Relaxed surfaces of Pt7B3 (P63mc)

Miller indices refer to the conventional cell with roughly a = 7.7 Å, c = 5.0 Å. A slab's termination, or an adsorbate's site, needn't be the most stable one. Unless it was free, the lattice is the bulk crystal's, which may come from another functional.

A (21-30) slab (30 B and 70 Pt atoms), relaxed in r2SCAN:
100
Lattice="4.9982 0 0 0 20.4934 0 0 0 26.5404" pbc="T T F"
Pt 4.046 11.827 7.559
B 0.777 0.933 7.712
Pt 4.682 17.224 7.8
B 3.41 18.777 7.844
Pt 3.911 0.265 7.9
Pt 0.069 2.934 7.856
Pt 0.163 5.823 7.875
Pt 4.917 8.628 7.935
B 0.625 10.662 7.922
Pt 2.606 7.183 8.038
Pt 1.457 19.364 8.023
Pt 2.202 16.541 8.139
Pt 4.201 14.519 8.165
Pt 2.428 9.85 8.252
B 1.216 14.765 8.327
Pt 2.597 4.402 8.511
Pt 1.546 12.701 8.47
Pt 1.982 1.604 9.223
B 0.886 7.267 9.203
B 3.494 12.766 9.309
B 3.741 2.842 9.405
B 3.691 6.021 9.425
B 1.011 17.72 9.496
Pt 4.315 18.967 10.013
Pt 0.364 10.342 10.058
Pt 4.938 4.471 10.277
Pt 2.23 14.662 10.332
Pt 4.749 16.153 10.437
Pt 4.333 1.17 10.613
Pt 4.489 7.736 10.709
Pt 2.04 6.345 10.812
Pt 4.87 13.275 10.808
Pt 2.714 11.587 10.927
Pt 1.743 20.113 11.116
Pt 2.222 17.362 11.19
Pt 2.446 3.362 11.261
B 3.838 9.753 11.414
B 1.205 1.66 11.466
Pt 1.987 8.966 11.828
B 3.468 19.291 11.931
B 1.195 15.509 11.962
B 1.184 4.912 12.198
B 3.845 12.929 12.632
Pt 4.883 2.957 12.729
Pt 4.35 5.798 12.661
Pt 4.905 11.082 12.666
Pt 4.776 17.791 12.665
Pt 1.901 13.518 13.009
Pt 4.367 15.071 12.978
Pt 4.692 0.059 13.181
Pt 2.193 1.404 13.36
Pt 4.4 8.439 13.532
Pt 1.868 6.886 13.562
Pt 2.384 19 13.811
Pt 2.277 4.166 13.876
B 1.346 9.028 13.908
Pt 2.406 10.875 13.875
Pt 1.851 16.159 13.88
B 3.683 17.046 14.343
B 0.969 2.666 14.61
B 3.694 6.449 14.578
Pt 4.486 12.991 14.712
B 1.339 12.204 15.127
B 3.704 20.297 15.075
Pt 4.945 18.595 15.28
Pt 4.242 1.844 15.424
Pt 4.722 4.595 15.351
Pt 0.215 10.37 15.613
Pt 2.371 8.682 15.733
Pt 4.539 15.612 15.728
Pt 1.99 14.221 15.831
Pt 1.834 0.294 15.927
Pt 2.25 5.804 16.103
Pt 4.729 7.295 16.208
Pt 2.439 17.487 16.263
Pt 1.816 2.99 16.528
Pt 2.863 11.615 16.483
B 3.51 4.237 17.044
B 1.192 15.936 17.116
B 1.242 19.115 17.136
B 0.995 9.191 17.232
B 3.385 14.69 17.338
Pt 4.482 20.354 17.318
Pt 0.098 17.555 18.029
Pt 4.045 9.256 18.07
B 3.716 7.192 18.213
Pt 4.927 12.108 18.289
Pt 4.701 5.416 18.401
Pt 1.702 7.439 18.375
Pt 3.956 2.594 18.517
Pt 0.106 14.775 18.502
Pt 1.412 1.199 18.64
B 3.124 11.295 18.619
Pt 2.418 13.329 18.605
B 0.911 3.18 18.697
Pt 2.183 4.733 18.74
Pt 2.662 16.134 18.666
Pt 2.569 19.024 18.684
B 3.276 0.531 18.828
Pt 1.547 10.13 18.981

A (21-30) slab with BPt7 beyond the crystal's formula (28 B and 70 Pt atoms), relaxed in r2SCAN:
98
Lattice="4.9982 0 0 0 20.4934 0 0 0 26.5404" pbc="T T F"
Pt 4.264 8.682 7.637
Pt 4.736 16.944 7.616
B 3.478 18.478 7.638
Pt 1.801 9.985 7.678
B 0.852 0.63 7.828
Pt 0.141 2.591 7.796
Pt 4.242 11.37 7.784
Pt 3.943 20.476 7.869
Pt 4.696 5.986 7.999
Pt 1.521 19.076 7.96
Pt 2.072 7.24 8.147
Pt 4.192 14.266 8.315
Pt 1.747 12.673 8.351
Pt 2.292 16.395 8.387
B 3.321 2.9 8.617
Pt 2.004 4.513 8.608
B 1.197 14.667 8.722
B 0.813 8.632 8.952
Pt 2.087 1.385 9.313
B 3.572 12.388 9.369
B 3.361 6.008 9.521
B 1.461 17.935 9.813
Pt 4.431 18.558 9.834
Pt 4.418 4.135 9.973
Pt 0.455 10.344 10.055
Pt 0.32 16.012 10.299
Pt 4.435 7.752 10.387
Pt 4.377 0.648 10.621
Pt 2.469 14.391 10.61
Pt 0 13.106 10.804
Pt 1.888 6.377 10.948
Pt 2.695 11.594 11.127
Pt 1.951 3.492 11.194
Pt 1.844 19.798 11.227
B 1.095 1.561 11.333
B 3.951 9.65 11.401
Pt 2.591 17.169 11.437
B 3.801 19.419 11.754
Pt 2.061 8.945 11.856
B 1.458 15.452 12.165
Pt 4.512 2.758 12.344
Pt 4.431 5.626 12.434
B 1.393 5.056 12.517
B 3.894 12.891 12.62
Pt 0.014 17.893 12.572
Pt 0.001 11.032 12.65
Pt 4.486 15.113 12.816
Pt 2.096 1.408 13.141
Pt 4.543 8.328 13.217
Pt 2.044 13.629 13.323
Pt 4.595 0.056 13.399
Pt 1.987 6.844 13.724
B 1.395 9.066 13.92
Pt 2.5 10.925 13.89
Pt 2.513 4.065 13.969
B 3.892 16.901 14.024
Pt 1.932 16.331 14.107
Pt 2.013 19.199 14.197
B 3.957 6.505 14.375
Pt 4.56 13.012 14.684
B 1.302 2.538 14.786
Pt 0.092 4.788 15.104
B 1.452 12.307 15.139
B 3.594 20.396 15.207
Pt 4.344 2.159 15.314
Pt 4.45 18.465 15.346
Pt 0.195 10.364 15.413
Pt 4.388 15.58 15.592
Pt 2.499 8.851 15.737
Pt 1.877 0.816 15.92
Pt 4.968 7.566 15.93
Pt 2.819 5.945 16.241
Pt 1.936 14.206 16.153
Pt 2.954 11.613 16.485
Pt 1.919 17.822 16.567
Pt 1.932 3.399 16.706
B 3.96 4.022 16.728
B 0.862 15.949 17.019
Pt 4.586 0.079 17.227
B 1.073 9.569 17.171
B 3.312 13.325 17.588
B 3.696 7.29 17.819
Pt 4.503 17.445 17.932
B 0.822 19.057 17.923
Pt 4.791 5.562 18.153
Pt 1.692 7.691 18.225
Pt 4.246 9.284 18.19
Pt 4.571 14.717 18.393
Pt 2.197 15.971 18.541
Pt 4.02 2.881 18.58
B 3.351 0.833 18.712
Pt 1.444 1.481 18.671
Pt 2.64 19.366 18.744
Pt 1.743 10.588 18.757
B 0.979 3.479 18.902
Pt 2.237 5.013 18.924
Pt 4.3 11.972 18.862
Pt 1.764 13.275 18.904

A (21-30) slab with BPt13 beyond the crystal's formula (22 B and 62 Pt atoms), relaxed in r2SCAN:
84
Lattice="4.9982 0 0 0 20.4934 0 0 0 26.2777" pbc="T T F"
Pt 1.686 2.635 7.557
Pt 4.097 1.269 7.654
Pt 4.111 3.977 7.677
Pt 1.785 20.388 7.958
Pt 1.657 5.349 8.242
Pt 4.167 6.796 8.193
Pt 4.261 19.115 8.284
Pt 1.597 17.753 8.528
Pt 2.321 9.018 8.566
B 1.045 7.414 8.81
B 0.727 1.293 8.913
Pt 4.205 16.479 9.005
B 3.507 5.075 9.243
B 1.323 10.659 9.501
Pt 1.667 15.212 9.53
Pt 4.791 9.125 9.585
Pt 4.649 11.895 9.69
B 3.221 18.147 9.739
Pt 0.479 3.068 9.926
Pt 2.146 12.572 10.168
Pt 4.482 0.46 10.43
Pt 2.391 7.09 10.495
Pt 0.02 5.806 10.656
Pt 4.281 14.387 10.756
Pt 1.99 19.497 10.781
Pt 2.719 4.286 11.021
Pt 2.3 9.878 11.201
B 3.985 2.365 11.288
B 1.105 15.269 11.434
Pt 2.823 16.895 11.427
B 3.751 12.438 11.566
Pt 2.099 1.607 11.713
B 1.573 8.122 12.104
Pt 4.803 10.548 12.135
Pt 4.614 18.822 12.332
Pt 0.053 3.754 12.513
B 3.986 5.61 12.492
B 1.59 18.275 12.452
Pt 4.606 7.786 12.614
Pt 2.338 14.573 12.965
Pt 4.969 16.045 13.035
Pt 4.609 1.05 13.133
Pt 2.11 6.269 13.144
Pt 2.47 11.767 13.243
Pt 4.837 13.239 13.313
Pt 2.107 20.027 13.664
B 1.487 1.709 13.786
Pt 2.552 3.565 13.765
B 4.089 9.537 13.826
Pt 2.115 8.99 13.946
Pt 2.303 17.264 14.143
B 4.072 19.69 14.174
Pt 4.598 5.712 14.564
B 1.252 15.374 14.712
B 3.604 12.543 14.844
Pt 0.324 10.917 14.851
B 1.486 4.954 14.99
Pt 4.799 17.935 15.076
Pt 0.22 3.033 15.256
Pt 4.489 8.315 15.496
Pt 1.782 13.425 15.522
Pt 2.519 1.513 15.622
Pt 4.89 0.229 15.782
Pt 1.983 6.859 15.848
Pt 4.645 15.24 16.109
Pt 2.978 4.251 16.352
B 0.722 9.665 16.539
Pt 2.15 15.918 16.588
Pt 4.167 12.6 16.748
Pt 2.292 18.687 16.693
B 3.822 17.154 16.777
B 1.007 2.244 17.034
Pt 1.706 11.334 17.273
B 3.226 6.026 17.365
B 3.544 20.399 17.468
Pt 4.096 10.06 17.75
Pt 4.82 18.795 17.712
Pt 4.156 1.97 18.036
Pt 1.762 8.697 17.994
Pt 1.668 0.523 18.084
Pt 4.284 7.425 18.319
Pt 1.612 3.342 18.601
Pt 1.598 6.051 18.623
Pt 4.186 4.684 18.721
